Hf3N2S3 (P-62m)

This crystal was built from Hf3P2S3 (P-62m; itself a randomly generated crystal) by replacing P by N.

VASP relaxed the cell in PBEsol, with PBE PAW potentials (N, S, Hf_pv), a 520 eV cutoff, Gaussian smearing of 0.1 eV. A copy was also relaxed with the machine-learned potential PET-OMAD-S.

Computing times, on virtual CPUs of a shared server
Method | k-points | One run
PBEsol (VASP) | 6×6×10 | 1.9 min on 1 CPU
PET-OMAD-S | n/a | under 1 s on 1 CPU
One run is the wall time to compute the 8-atom cell from scratch, at fixed geometry with those k-points, plus any analysis of its bands, orbitals and charges, which differs between methods.

A machine-learned potential finds that this structure, once disturbed, distorts and gains at least 798 meV per atom. The density of states is a broadened average over interpolated bands, and can be 20% or more from the value at the Fermi level itself. The formation energy's elemental references include the S8 molecule.

The crystal is hexagonal (P-62m). Its primitive cell in extended XYZ format, in Å:
8
Lattice="3.3599 5.8195 0 3.3599 -5.8195 0 0 0 -3.1527" pbc="T T T"
N 3.36 -1.94 0
N 3.36 1.94 0
S 5.145 0 -1.576
S 0.787 -1.364 -1.576
S 0.787 1.364 -1.576
Hf 1.96 -3.395 -1.576
Hf 2.8 0 -1.576
Hf 1.96 3.395 -1.576

Property | Method and value
Formation energy (eV/atom) | PBEsol gives −0.800, PET-OMAD-S gives −0.781
Volume per atom (Å³) | PBEsol gives 15.41, PET-OMAD-S gives 15.34
Density of states at E_F (states/eV per atom) | PBEsol gives 0.19

It has no band gap in PBEsol, and the states at the Fermi level are mainly S p and Hf d.

At 0 K, PET-OMAD-S finds it unstable, with imaginary vibration at the zone centre (down to 162i cm⁻¹).